Relaxed point defects in Co8Ga (I4/mmm)

Each is one defect in a periodic cell, named by the atoms that it adds and removes. Nearby atoms may have rearranged, and its site needn't be the most stable one. Unless it was free, the lattice is the bulk crystal's, which may come from another functional.

One interstitial C atom (CCo64Ga8, net moment 111 μB), relaxed in r2SCAN with the lattice free:
73
Lattice="0 -7.5371 7.0904 7.5358 0 7.0904 -7.5358 0 7.0904" pbc="T T T"
Ga -0.002 -0.002 0.011
Co -2.57 -0.002 3.538
Ga -0.021 -0.002 3.543
Co 2.53 -0.002 3.533
Co -0.013 -2.555 3.552
Co -1.225 -3.755 5.325
Co 1.195 -3.759 5.325
Co -1.316 -1.293 5.325
Co 1.267 -1.297 5.325
Co 3.702 -1.306 5.325
Co -3.773 -1.21 5.325
C 5 -0.002 5.325
Co 2.455 -5.067 7.096
Co -2.482 -5.042 7.111
Co -0.012 -4.97 7.098
Co -0.013 -2.555 7.097
Co -2.485 -2.472 7.102
Co 2.442 -2.479 7.107
Co 5.053 -2.499 7.111
Co -4.991 -0.002 7.096
Co -2.57 -0.002 7.112
Ga -0.021 -0.002 7.106
Co 2.53 -0.002 7.116
Co 4.982 -0.002 7.187
Co -1.307 -6.23 8.872
Co 1.283 -6.24 8.866
Ga -3.794 -3.77 8.87
Co -1.227 -3.77 8.87
Co 1.193 -3.77 8.87
Ga 3.742 -3.77 8.87
Co -6.253 -1.301 8.866
Co -1.307 -1.31 8.868
Co 1.283 -1.301 8.873
Co 6.229 -1.31 8.872
Co -3.787 -1.22 8.86
Co 3.749 -1.22 8.88
Co -5.081 -5.067 10.643
Co -2.485 -5.069 10.638
Co 2.442 -5.062 10.633
Co -0.013 -4.986 10.643
Co 5.053 -5.042 10.629
Co -0.012 -2.571 10.641
Co -5.094 -2.479 10.633
Co -2.482 -2.499 10.629
Co 2.455 -2.474 10.643
Co 5.051 -2.472 10.638
Co -2.554 -0.002 10.552
Ga -0.002 -0.002 10.638
Co 2.545 -0.002 10.644
Co -3.773 -6.331 12.415
Co -6.242 -6.235 12.415
Co -1.316 -6.248 12.415
Co 1.267 -6.244 12.415
Co 3.702 -6.234 12.415
Co 6.295 -6.188 12.415
Ga -3.789 -3.79 12.415
Co -1.225 -3.786 12.415
Co 1.195 -3.782 12.415
Ga 3.746 -3.751 12.415
Co -1.24 -1.353 12.415
Co 1.293 -1.306 12.415
Co -2.485 -5.069 14.192
Co 2.442 -5.062 14.197
Co -0.013 -4.986 14.187
Co -0.012 -2.571 14.189
Co 2.455 -2.474 14.187
Co -3.787 -6.321 15.95
Co 3.749 -6.321 15.97
Co -1.307 -6.23 15.958
Co 1.283 -6.24 15.964
Co -1.227 -3.77 15.96
Co 1.193 -3.77 15.96
Co -0.012 -4.97 17.732
